Relaxed point defects in Hg4BeSe5 (I-4)

Each is one defect in a periodic cell, named by the atoms that it adds and removes. Nearby atoms may have rearranged, and its site needn't be the most stable one. Unless it was free, the lattice is the bulk crystal's, which may come from another functional.

One interstitial Ne atom (Be7Hg28NeSe35), relaxed in r2SCAN+rVV10 with the lattice free:
71
Lattice="0 -9.3412 0 9.3412 0 0 -14.0118 14.0118 20.9092" pbc="T T T"
Hg 7.349 -5.57 0.039
Hg 1.971 -3.811 0.039
Be -0.011 -0.02 0.02
Se 7.643 -0.797 1.27
Se 1.678 0.758 1.27
Se -0.011 -4.69 1.546
Se 5.444 -6.364 1.719
Se 3.876 -3.017 1.719
Hg 0.938 -6.709 2.993
Be 4.66 -4.69 2.986
Hg -0.959 -2.672 2.993
Hg 2.679 -0.984 2.993
Hg 6.641 0.944 2.993
Se 2.982 -5.485 4.244
Se 6.338 -3.896 4.244
Se 4.66 -0.02 4.472
Se 0.787 -1.7 4.718
Se -0.808 1.66 4.718
Hg 1.975 -3.763 5.976
Hg -3.754 -2.005 5.96
Be -0.011 -0.02 5.968
Hg 3.733 1.965 5.96
Hg -1.996 3.723 5.976
Se -1.69 -0.818 7.218
Se 1.669 0.778 7.218
Se -0.011 4.651 7.464
Se 3.866 -3.012 7.692
Se -3.887 2.972 7.692
Hg -0.975 -2.71 8.943
Hg 2.642 -0.968 8.943
Hg -2.663 0.928 8.943
Hg 0.954 2.67 8.943
Be -4.681 4.651 8.95
Se -6.354 3.867 10.217
Se -3.008 5.434 10.217
Se -4.681 -0.02 10.39
Se 0.767 -1.708 10.666
Se -0.788 1.668 10.666
Be -0.011 -0.02 11.915
Hg -5.561 1.962 11.896
Hg -3.801 7.34 11.896
Hg -1.983 3.712 11.952
Hg -7.379 5.59 11.952
Se -7.608 0.676 13.146
Se -1.754 8.626 13.146
Se -0.01 4.651 13.416
Se -3.893 2.978 13.667
Se -5.469 6.323 13.667
Hg -8.209 2.606 14.774
Hg -1.154 6.695 14.774
Hg -2.676 0.993 15.004
Be -4.681 4.651 14.951
Hg -6.687 8.309 15.004
Se -6.375 3.942 16.221
Se -2.987 5.36 16.221
Ne -9.352 4.651 16.423
Se -4.681 9.321 16.423
Se -8.643 7.628 16.624
Se -10.061 11.015 16.624
Hg -3.669 7.316 17.841
Hg -5.694 11.327 17.841
Be -9.352 9.321 17.894
Hg -11.396 3.508 18.071
Hg -7.307 5.794 18.071
Se -11.024 8.534 19.178
Se -7.679 10.109 19.178
Se -9.352 4.651 19.429
Se -5.377 6.395 19.699
Se -3.985 12.248 19.699
Hg -10.291 6.623 20.893
Hg -8.413 12.02 20.894
